Relaxed structures: Pbcm CaNb2O4(100) on P4/nmm ThOTe(001)

1 cell of CaNb2O4(100) on 4 of ThOTe(001), with [001] along [110]; the film is strained by +0.2% and −1.7% in the plane and +0.3% along its normal. The learned potential PET-MAD placed the film on the substrate, for up to three pairs of terminations. DFT then relaxed up to 6 Å on each side of the interface, with the rest of the substrate held and the rest of the film rigid, and the same atoms of each slab alone.

The interface (20 Ca, 40 Nb, 104 O, 24 Te and 24 Th atoms), relaxed in r2SCAN+rVV10:
212
Lattice="4.1307 4.1307 0 -8.2614 8.2614 0 0 0 64" pbc="T T F"
Te -2.068 4.131 7.266
Te 2.063 4.131 7.266
Te -6.199 8.262 7.266
Te -2.068 8.262 7.266
Th -0.004 2.065 8.817
Th -4.135 6.196 8.817
Th -0.004 6.196 8.817
Th -4.134 10.326 8.817
O -2.066 2.066 10.059
O 2.065 2.066 10.059
O -4.131 4.13 10.058
O 0 4.13 10.058
O 4.131 4.13 10.058
O -6.197 6.196 10.059
O -2.066 6.196 10.059
O -4.131 8.261 10.058
Th -2.068 4.132 11.326
Th 2.063 4.132 11.326
Th -6.199 8.262 11.326
Th -2.068 8.262 11.326
Te 0 2.065 12.794
Te -4.131 6.196 12.794
Te 0 6.196 12.794
Te -4.131 10.327 12.794
Te -2.065 4.131 14.922
Te 2.065 4.131 14.922
Te -6.196 8.261 14.922
Te -2.065 8.261 14.922
Th 0 2.065 16.41
Th -4.131 6.196 16.41
Th 0 6.196 16.41
Th -4.131 10.327 16.41
O 0 0 17.691
O -2.065 2.065 17.691
O 2.065 2.065 17.691
O -4.131 4.131 17.691
O 0 4.131 17.691
O -6.196 6.196 17.691
O -2.065 6.196 17.691
O -4.131 8.261 17.691
Th -2.065 4.131 18.972
Th 2.065 4.131 18.972
Th -6.196 8.261 18.972
Th -2.065 8.261 18.972
Te 0 2.065 20.46
Te -4.131 6.196 20.46
Te 0 6.196 20.46
Te -4.131 10.327 20.46
Te -2.065 4.131 22.588
Te 2.065 4.131 22.588
Te -6.196 8.261 22.588
Te -2.065 8.261 22.588
Th 0.007 2.056 23.998
Th -4.131 6.194 24.009
Th -0.009 6.204 23.997
Th -4.134 10.327 24.01
O 2.053 2.077 25.347
O -4.12 4.119 25.346
O 4.116 4.139 25.347
O -2.058 6.181 25.347
O -4.133 8.259 25.314
O -2.068 10.325 25.314
O -0.002 4.129 25.35
O 2.063 6.195 25.35
Th -6.204 8.264 26.542
Th -2.063 8.253 26.54
Th -2.035 4.097 26.561
Th 2.03 4.162 26.56
Te -4.12 6.176 28.063
Te -4.152 10.338 28.057
Te 0.016 2.044 28.26
Te -0.023 6.214 28.259
Nb -4.151 8.257 30.125
Nb -2.081 10.323 30.125
O -6.095 8.135 30.933
O -2.207 8.379 30.933
O -4.309 6.352 30.994
O -3.989 10.162 30.989
Ca 0.905 1.129 32.355
Ca -0.954 7.119 32.357
Nb -5.173 7.212 32.592
Nb -3.132 9.301 32.591
O 0.911 3.196 33.376
O -0.961 5.05 33.376
O 2.968 5.253 33.376
O 1.113 7.124 33.377
O -7.133 7.15 33.422
O -3.194 7.343 33.423
O -5.112 9.171 33.422
O -1.174 9.363 33.423
Nb -1.025 3.058 34.124
Nb 0.975 5.188 34.124
Ca -3.147 5.182 34.293
Ca -5.162 11.328 34.293
Nb -4.154 8.256 35.121
Nb -2.089 10.322 35.121
O -0.154 2.187 35.821
O -1.93 3.963 35.79
O 1.879 4.284 35.79
O 0.103 6.06 35.821
O -4.261 6.296 35.938
O -4.048 10.215 35.938
O -6.075 8.111 35.97
O -2.234 8.402 35.969
Nb -0.025 4.124 36.654
Nb 2.04 6.189 36.653
Ca 0.975 1.063 37.447
Ca -1.027 7.189 37.444
Nb -5.15 7.184 37.61
Nb -3.159 9.327 37.611
O -3.002 3.022 38.355
O 0.938 3.209 38.361
O -0.987 5.043 38.358
O 2.955 5.227 38.361
O -7.133 7.155 38.456
O -3.192 7.337 38.458
O -5.117 9.175 38.455
O -1.176 9.357 38.459
Nb -1.02 3.052 39.206
Nb 0.971 5.195 39.206
Ca -3.156 5.191 39.37
Ca -5.158 11.319 39.37
Nb -4.154 8.255 40.162
Nb -2.089 10.322 40.163
O -0.131 2.171 40.889
O -1.944 3.982 40.861
O 1.896 4.269 40.867
O 0.083 6.081 40.886
O -4.261 6.3 40.995
O -6.074 8.115 41.015
O -2.234 8.401 41.017
O -4.046 10.211 40.99
Nb -0.025 4.124 41.718
Nb 2.04 6.189 41.718
Ca 0.975 1.063 42.512
Ca -1.027 7.189 42.509
Nb -5.15 7.184 42.675
Nb -3.159 9.327 42.675
O -3.002 3.022 43.42
O 0.938 3.209 43.426
O -0.987 5.043 43.423
O 2.955 5.227 43.426
O -7.133 7.155 43.52
O -3.192 7.337 43.522
O -5.117 9.175 43.52
O -1.176 9.357 43.524
Nb -1.02 3.052 44.271
Nb 0.971 5.195 44.271
Ca -3.156 5.191 44.435
Ca -5.158 11.319 44.435
Nb -4.154 8.255 45.227
Nb -2.089 10.322 45.228
O -1.944 3.982 45.925
O 1.896 4.269 45.931
O -0.131 2.171 45.954
O 0.083 6.081 45.951
O -4.261 6.3 46.06
O -6.074 8.115 46.08
O -2.234 8.401 46.081
O -4.046 10.211 46.055
Nb -0.025 4.124 46.783
Nb 2.04 6.189 46.783
Ca 0.975 1.063 47.577
Ca -1.027 7.189 47.574
Nb -5.15 7.184 47.739
Nb -3.159 9.327 47.74
O -3.002 3.022 48.485
O 0.938 3.209 48.491
O -0.987 5.043 48.487
O 2.955 5.227 48.49
O -7.133 7.155 48.585
O -3.192 7.337 48.587
O -5.117 9.175 48.584
O -1.176 9.357 48.589
Nb -1.02 3.052 49.336
Nb 0.971 5.195 49.336
Ca -3.156 5.191 49.5
Ca -5.158 11.319 49.5
Nb -4.154 8.255 50.292
Nb -2.089 10.322 50.293
O -0.13 2.169 51.01
O -1.944 3.982 51.002
O 1.899 4.269 51.004
O 0.086 6.084 51.009
O -4.269 6.308 51.129
O -6.071 8.11 51.133
O -2.234 8.405 51.133
O -4.037 10.204 51.126
Nb -0.023 4.125 51.839
Nb 2.042 6.191 51.839
Ca 0.984 1.057 52.635
Ca -1.029 7.201 52.632
Nb -5.151 7.189 52.786
Nb -3.157 9.325 52.785
O -2.995 3.015 53.567
O 0.932 3.219 53.569
O -0.974 5.037 53.567
O 2.953 5.24 53.569
O -3.205 7.327 53.56
O -5.101 9.185 53.561
O -1.161 9.372 53.56
O -3.019 11.27 53.56
Nb -1.027 3.071 54.392
Nb 0.987 5.186 54.392
Ca -3.209 5.247 54.483
Ca -5.097 11.264 54.489
O -0.139 2.185 56.139
O -1.997 4.043 56.122
O 1.956 4.22 56.12
O 0.101 6.077 56.138
Nb -0.021 4.131 56.774
Nb 2.046 6.197 56.774

The strained slab of Pbcm CaNb2O4(100) alone (20 Ca, 40 Nb and 80 O atoms), relaxed in r2SCAN+rVV10:
140
Lattice="4.1307 4.1307 0 -8.2614 8.2614 0 0 0 40.32" pbc="T T F"
Nb -4.165 8.25 6.846
Nb -2.099 10.315 6.846
O -4.297 6.317 7.537
O -4.032 10.182 7.538
O -6.124 8.143 7.597
O -2.206 8.356 7.597
Ca 0.935 1.083 9.158
Nb -5.169 7.188 9.246
Ca -1.004 7.153 9.157
Nb -3.161 9.311 9.247
O 0.903 3.192 10.067
O -0.973 5.043 10.066
O 2.956 5.245 10.067
O -7.142 7.146 10.099
O 1.105 7.121 10.066
O -3.203 7.338 10.099
O -5.127 9.161 10.099
O -1.188 9.353 10.099
Nb -1.036 3.053 10.818
Nb 0.966 5.182 10.817
Ca -3.16 5.178 10.991
Ca -5.171 11.32 10.992
Nb -4.165 8.249 11.797
Nb -2.1 10.315 11.796
O -0.162 2.179 12.507
O -1.941 3.958 12.479
O 1.87 4.277 12.48
O 0.091 6.056 12.506
O -4.273 6.291 12.618
O -6.085 8.104 12.648
O -2.245 8.395 12.648
O -4.057 10.207 12.618
Nb -0.035 4.118 13.341
Nb 2.03 6.183 13.34
Ca 0.965 1.057 14.134
Ca -1.037 7.182 14.131
Nb -5.161 7.177 14.297
Nb -3.17 9.321 14.298
O -3.012 3.016 15.042
O 0.928 3.203 15.048
O -0.998 5.036 15.045
O 2.945 5.221 15.048
O -7.144 7.149 15.143
O -3.203 7.331 15.145
O -5.127 9.169 15.142
O -1.187 9.351 15.146
Nb -1.03 3.046 15.894
Nb 0.961 5.189 15.893
Ca -3.167 5.185 16.058
Ca -5.168 11.313 16.058
Nb -4.164 8.249 16.849
Nb -2.1 10.316 16.85
O -1.955 3.976 17.548
O -0.141 2.165 17.577
O 1.886 4.263 17.554
O 0.073 6.075 17.573
O -4.271 6.294 17.682
O -6.085 8.109 17.702
O -2.244 8.395 17.704
O -4.056 10.205 17.678
Nb -0.035 4.118 18.405
Nb 2.03 6.183 18.405
Ca 0.965 1.057 19.199
Ca -1.037 7.182 19.196
Nb -5.161 7.177 19.362
Nb -3.17 9.321 19.363
O -3.012 3.016 20.107
O 0.928 3.203 20.113
O -0.998 5.036 20.11
O 2.945 5.221 20.113
O -7.144 7.149 20.207
O -3.203 7.331 20.209
O -5.127 9.169 20.207
O -1.187 9.351 20.211
Nb -1.03 3.046 20.958
Nb 0.961 5.189 20.958
Ca -3.167 5.185 21.122
Ca -5.168 11.313 21.122
Nb -4.164 8.249 21.914
Nb -2.1 10.316 21.915
O -0.141 2.165 22.641
O -1.955 3.976 22.612
O 1.886 4.263 22.618
O 0.073 6.075 22.638
O -4.271 6.294 22.747
O -4.056 10.205 22.742
O -6.085 8.109 22.767
O -2.244 8.395 22.768
Nb -0.035 4.118 23.47
Nb 2.03 6.183 23.47
Ca 0.965 1.057 24.264
Ca -1.037 7.182 24.261
Nb -5.161 7.177 24.426
Nb -3.17 9.321 24.427
O -3.012 3.016 25.172
O 0.928 3.203 25.178
O -0.998 5.036 25.174
O 2.945 5.221 25.178
O -7.144 7.149 25.272
O -3.203 7.331 25.274
O -5.127 9.169 25.271
O -1.187 9.351 25.276
Nb -1.03 3.046 26.023
Nb 0.961 5.189 26.023
Ca -3.167 5.185 26.187
Ca -5.168 11.313 26.187
Nb -4.164 8.249 26.979
Nb -2.1 10.316 26.98
O -0.14 2.163 27.697
O -1.954 3.976 27.689
O 1.889 4.263 27.691
O 0.076 6.078 27.696
O -4.279 6.302 27.816
O -6.081 8.104 27.82
O -2.245 8.399 27.82
O -4.047 10.198 27.813
Nb -0.034 4.119 28.526
Nb 2.031 6.184 28.526
Ca 0.973 1.05 29.322
Ca -1.04 7.195 29.319
Nb -5.162 7.183 29.473
Nb -3.167 9.319 29.473
O -3.215 7.321 30.247
O -5.112 9.179 30.248
O -1.172 9.366 30.247
O -3.03 11.264 30.247
O -3.006 3.009 30.254
O 0.922 3.213 30.256
O -0.984 5.031 30.254
O 2.943 5.234 30.256
Nb -1.038 3.064 31.079
Nb 0.977 5.18 31.079
Ca -3.219 5.241 31.17
Ca -5.108 11.258 31.176
O -0.149 2.179 32.826
O -2.007 4.037 32.809
O 1.946 4.214 32.806
O 0.091 6.07 32.825
Nb -0.031 4.125 33.461
Nb 2.035 6.191 33.461

The interface (20 Ca, 40 Nb, 104 O, 24 Te and 24 Th atoms), relaxed in r2SCAN+rVV10:
212
Lattice="4.1307 4.1307 0 -8.2614 8.2614 0 0 0 64" pbc="T T F"
Te -2.068 4.131 7.307
Te 2.063 4.131 7.307
Te -6.199 8.262 7.307
Te -2.068 8.262 7.307
Th -0.004 2.065 8.858
Th -4.135 6.196 8.858
Th -0.004 6.196 8.858
Th -4.134 10.326 8.858
O -2.066 2.066 10.101
O 2.065 2.066 10.101
O -4.131 4.13 10.099
O 0 4.13 10.099
O 4.131 4.13 10.099
O -6.197 6.196 10.101
O -2.066 6.196 10.101
O -4.131 8.261 10.099
Th -2.068 4.132 11.368
Th 2.063 4.132 11.368
Th -6.199 8.262 11.368
Th -2.068 8.262 11.368
Te 0 2.065 12.836
Te -4.131 6.196 12.836
Te 0 6.196 12.836
Te -4.131 10.327 12.836
Te -2.065 4.131 14.963
Te 2.065 4.131 14.963
Te -6.196 8.261 14.963
Te -2.065 8.261 14.963
Th 0 2.065 16.452
Th -4.131 6.196 16.452
Th 0 6.196 16.452
Th -4.131 10.327 16.452
O 0 0 17.733
O -2.065 2.065 17.733
O 2.065 2.065 17.733
O -4.131 4.131 17.733
O 0 4.131 17.733
O -6.196 6.196 17.733
O -2.065 6.196 17.733
O -4.131 8.261 17.733
Th -2.065 4.131 19.013
Th 2.065 4.131 19.013
Th -6.196 8.261 19.013
Th -2.065 8.261 19.013
Te 0 2.065 20.502
Te -4.131 6.196 20.502
Te 0 6.196 20.502
Te -4.131 10.327 20.502
Te -2.065 4.131 22.63
Te 2.065 4.131 22.63
Te -6.196 8.261 22.63
Te -2.065 8.261 22.63
Th -0.008 2.059 24.046
Th -4.142 6.204 24.03
Th 0.007 6.186 24.031
Th -4.138 10.32 24.045
O 2.051 2.054 25.354
O -4.133 4.134 25.39
O -0.022 4.138 25.388
O -2.065 6.197 25.39
O 2.045 6.205 25.379
O -4.124 8.244 25.379
O -2.062 10.307 25.389
O -4.142 12.378 25.354
Th 2.045 4.121 26.58
Th -2.105 4.159 26.589
Th -6.207 8.243 26.577
Th -2.041 8.226 26.591
Te -0.057 2.056 28.084
Te -4.145 10.275 28.098
Te -4.145 6.224 28.307
Te 0.025 6.187 28.308
Nb 1.964 2.05 30.126
Nb -4.186 12.32 30.126
O 2.123 3.992 30.937
O -6.373 8.357 30.936
O 0.019 1.857 31.034
O -4.373 10.383 31.043
Ca 1.935 6.131 31.829
Ca -4.236 8.171 31.833
Nb 0.944 0.963 32.621
Nb 2.987 3.05 32.623
O -3.071 7.011 33.327
O 0.773 7.297 33.325
O 3.102 4.997 33.422
O -1.286 5.225 33.365
O -1.013 9.082 33.365
O -5.372 9.339 33.424
O 1.079 2.879 33.462
O -3.359 11.449 33.464
Nb -3.214 5.089 34.063
Nb -1.149 7.154 34.063
Ca -0.164 4.105 34.908
Ca -2.133 10.206 34.909
Nb 3.987 4.1 35.11
Nb -6.27 10.226 35.11
O -2.317 4.15 35.811
O -4.109 6.032 35.809
O -0.207 6.26 35.81
O -2.088 8.052 35.81
O 0.007 1.923 35.942
O 2.028 3.944 35.941
O -6.426 8.268 35.942
O -4.316 10.378 35.942
Nb -2.142 6.086 36.669
Nb -0.151 8.229 36.669
Ca 1.982 6.092 36.833
Ca -4.279 8.226 36.833
Nb 0.919 0.964 37.626
Nb 2.985 3.028 37.625
O -3.067 7.016 38.323
O 0.774 7.303 38.329
O -1.039 9.115 38.349
O -1.253 5.205 38.352
O 1.065 2.887 38.478
O 3.093 4.984 38.453
O -5.383 9.334 38.458
O -3.356 11.435 38.479
Nb -3.213 5.092 39.18
Nb -1.147 7.158 39.181
Ca -0.147 4.097 39.975
Ca -2.149 10.223 39.972
Nb 3.98 4.1 40.138
Nb -6.272 10.217 40.137
O -2.298 4.13 40.888
O -4.124 6.056 40.883
O -0.184 6.243 40.889
O -2.109 8.076 40.885
O 0.006 1.927 40.983
O 2.022 3.947 40.982
O -6.429 8.261 40.986
O -4.315 10.371 40.985
Nb -2.142 6.086 41.734
Nb -0.151 8.229 41.734
Ca 1.982 6.092 41.898
Ca -4.279 8.226 41.898
Nb 0.919 0.964 42.691
Nb 2.985 3.028 42.69
O -1.253 5.205 43.417
O -3.067 7.016 43.388
O 0.774 7.303 43.394
O -1.039 9.115 43.413
O 1.065 2.887 43.543
O 3.093 4.984 43.518
O -5.383 9.334 43.523
O -3.356 11.435 43.544
Nb -3.213 5.092 44.245
Nb -1.147 7.158 44.246
Ca -0.147 4.097 45.039
Ca -2.149 10.223 45.037
Nb 3.98 4.1 45.203
Nb -6.272 10.217 45.202
O -4.124 6.056 45.947
O -2.109 8.076 45.95
O 0.006 1.927 46.048
O 2.022 3.947 46.047
O -2.298 4.13 45.953
O -0.184 6.243 45.953
O -4.315 10.371 46.05
O -6.429 8.261 46.051
Nb -2.142 6.086 46.799
Nb -0.151 8.229 46.798
Ca 1.982 6.092 46.963
Ca -4.279 8.226 46.963
Nb 0.919 0.964 47.756
Nb 2.985 3.028 47.755
O -1.253 5.205 48.482
O -3.067 7.016 48.453
O 0.774 7.303 48.459
O -1.039 9.115 48.478
O 1.065 2.887 48.608
O 3.093 4.984 48.583
O -5.383 9.334 48.587
O -3.356 11.435 48.609
Nb -3.213 5.092 49.31
Nb -1.147 7.158 49.311
Ca -0.147 4.097 50.104
Ca -2.149 10.223 50.102
Nb 3.98 4.1 50.268
Nb -6.272 10.217 50.267
O -2.291 4.138 51.008
O -4.128 6.053 51.004
O -0.185 6.244 51.008
O -2.103 8.079 51.006
O 0.009 1.912 51.122
O 2.037 3.939 51.121
O -6.43 8.277 51.121
O -4.328 10.382 51.122
Nb -2.146 6.096 51.837
Nb -0.144 8.224 51.837
Ca 1.992 6.09 52.027
Ca -4.284 8.233 52.026
Nb 0.916 0.961 52.829
Nb 2.981 3.026 52.828
O -1.258 5.217 53.525
O -3.06 7.017 53.517
O 0.776 7.31 53.519
O -1.024 9.113 53.523
O 1.052 2.891 53.575
O 3.114 4.956 53.565
O -5.415 9.353 53.562
O -3.348 11.419 53.57
Nb -3.205 5.098 54.337
Nb -1.142 7.165 54.338
Ca -0.094 4.064 55.018
Ca -2.182 10.273 55.014
O -2.216 4.184 56.094
O -4.189 6.022 56.091
O -0.222 6.184 56.094
O -2.056 8.154 56.093
Nb -2.208 6.17 56.758
Nb -0.072 8.171 56.757

The strained slab of Pbcm CaNb2O4(100) alone (20 Ca, 40 Nb and 80 O atoms), relaxed in r2SCAN+rVV10:
140
Lattice="4.1307 4.1307 0 -8.2614 8.2614 0 0 0 40.96" pbc="T T F"
O 0.676 1.135 6.515
Nb -6.31 10.2 7.745
Nb -4.185 12.227 7.758
O 2.128 3.876 8.486
O -4.343 10.254 8.516
O -6.353 8.246 8.582
Ca -4.273 8.151 9.555
Ca 0.999 5.291 9.97
Nb 0.887 0.953 10.199
Nb -5.249 11.238 10.227
O -3.031 6.945 10.915
O 1.051 2.94 11.035
O 3.059 4.939 10.994
O -1.145 5.202 10.999
O 0.773 7.255 10.982
O -1.005 9.072 11.006
O -5.416 9.304 11.054
O -3.355 11.428 11.077
Nb -3.199 5.044 11.695
Nb -1.141 7.144 11.731
Ca -2.145 10.2 12.545
Nb 1.955 1.955 12.722
Ca -0.224 4.023 12.68
Nb 3.96 4.077 12.718
O -4.118 6.015 13.421
O -2.114 8.037 13.438
O -2.345 4.119 13.455
O -0.224 6.238 13.463
O -0.029 1.896 13.567
O 1.995 3.931 13.56
O -6.455 8.257 13.561
O -4.345 10.357 13.558
Nb -2.17 6.069 14.299
Nb -0.179 8.212 14.298
Ca 1.954 6.074 14.463
Ca -4.306 8.208 14.463
Nb 0.892 0.946 15.255
Nb 2.958 3.01 15.255
O -1.28 5.188 15.982
O -3.094 6.998 15.953
O 0.747 7.286 15.959
O -1.066 9.098 15.978
O 1.037 2.87 16.107
O 3.066 4.966 16.083
O -5.411 9.317 16.087
O -3.384 11.417 16.109
Nb -3.24 5.075 16.81
Nb -1.175 7.14 16.811
Ca -0.174 4.08 17.604
Ca -2.176 10.205 17.601
Nb 3.952 4.082 17.767
Nb -6.3 10.2 17.767
O -2.325 4.113 18.518
O -4.152 6.039 18.512
O -0.212 6.226 18.518
O -2.137 8.059 18.515
O -0.022 1.91 18.612
O 1.995 3.93 18.612
O -6.457 8.243 18.616
O -4.342 10.354 18.614
Nb -2.17 6.069 19.363
Nb -0.179 8.212 19.363
Ca 1.954 6.074 19.527
Ca -4.306 8.208 19.527
Nb 0.892 0.946 20.32
Nb 2.958 3.01 20.319
O -1.28 5.188 21.046
O -3.094 6.998 21.018
O 0.747 7.286 21.023
O -1.066 9.098 21.043
O 3.066 4.966 21.148
O 1.037 2.87 21.172
O -5.411 9.317 21.152
O -3.384 11.417 21.174
Nb -3.24 5.075 21.875
Nb -1.175 7.14 21.875
Ca -0.174 4.08 22.669
Ca -2.176 10.205 22.666
Nb 3.952 4.082 22.832
Nb -6.3 10.2 22.831
O -2.325 4.113 23.583
O -4.152 6.039 23.577
O -0.212 6.226 23.583
O -2.137 8.059 23.579
O -0.022 1.91 23.677
O 1.995 3.93 23.677
O -6.457 8.243 23.681
O -4.342 10.354 23.679
Nb -2.17 6.069 24.428
Nb -0.179 8.212 24.428
Ca 1.954 6.074 24.592
Ca -4.306 8.208 24.592
Nb 0.892 0.946 25.385
Nb 2.958 3.01 25.384
O -1.28 5.188 26.111
O -3.094 6.998 26.082
O 0.747 7.286 26.088
O -1.066 9.098 26.108
O 1.037 2.87 26.237
O 3.066 4.966 26.212
O -5.411 9.317 26.217
O -3.384 11.417 26.238
Nb -3.24 5.075 26.94
Nb -1.175 7.14 26.94
Ca -0.174 4.08 27.734
Ca -2.176 10.205 27.731
Nb 3.952 4.082 27.897
Nb -6.3 10.2 27.896
O -2.318 4.12 28.637
O -4.156 6.035 28.634
O -0.213 6.226 28.637
O -2.13 8.061 28.635
O -0.019 1.894 28.751
O 2.009 3.921 28.751
O -6.458 8.26 28.751
O -4.356 10.364 28.751
Nb -2.173 6.079 29.467
Nb -0.171 8.207 29.467
Ca 1.964 6.072 29.657
Ca -4.312 8.215 29.656
Nb 0.889 0.943 30.458
Nb 2.954 3.009 30.457
O -3.087 6.999 31.146
O 0.748 7.292 31.148
O 1.024 2.874 31.205
O 3.087 4.939 31.194
O -1.286 5.199 31.155
O -1.051 9.095 31.153
O -5.443 9.335 31.192
O -3.376 11.402 31.199
Nb -3.233 5.081 31.967
Nb -1.17 7.147 31.967
Ca -0.122 4.046 32.648
Ca -2.21 10.256 32.644
O -2.243 4.166 33.723
O -4.217 6.005 33.72
O -0.249 6.167 33.724
O -2.084 8.137 33.723
Nb -2.236 6.152 34.388
Nb -0.1 8.153 34.386
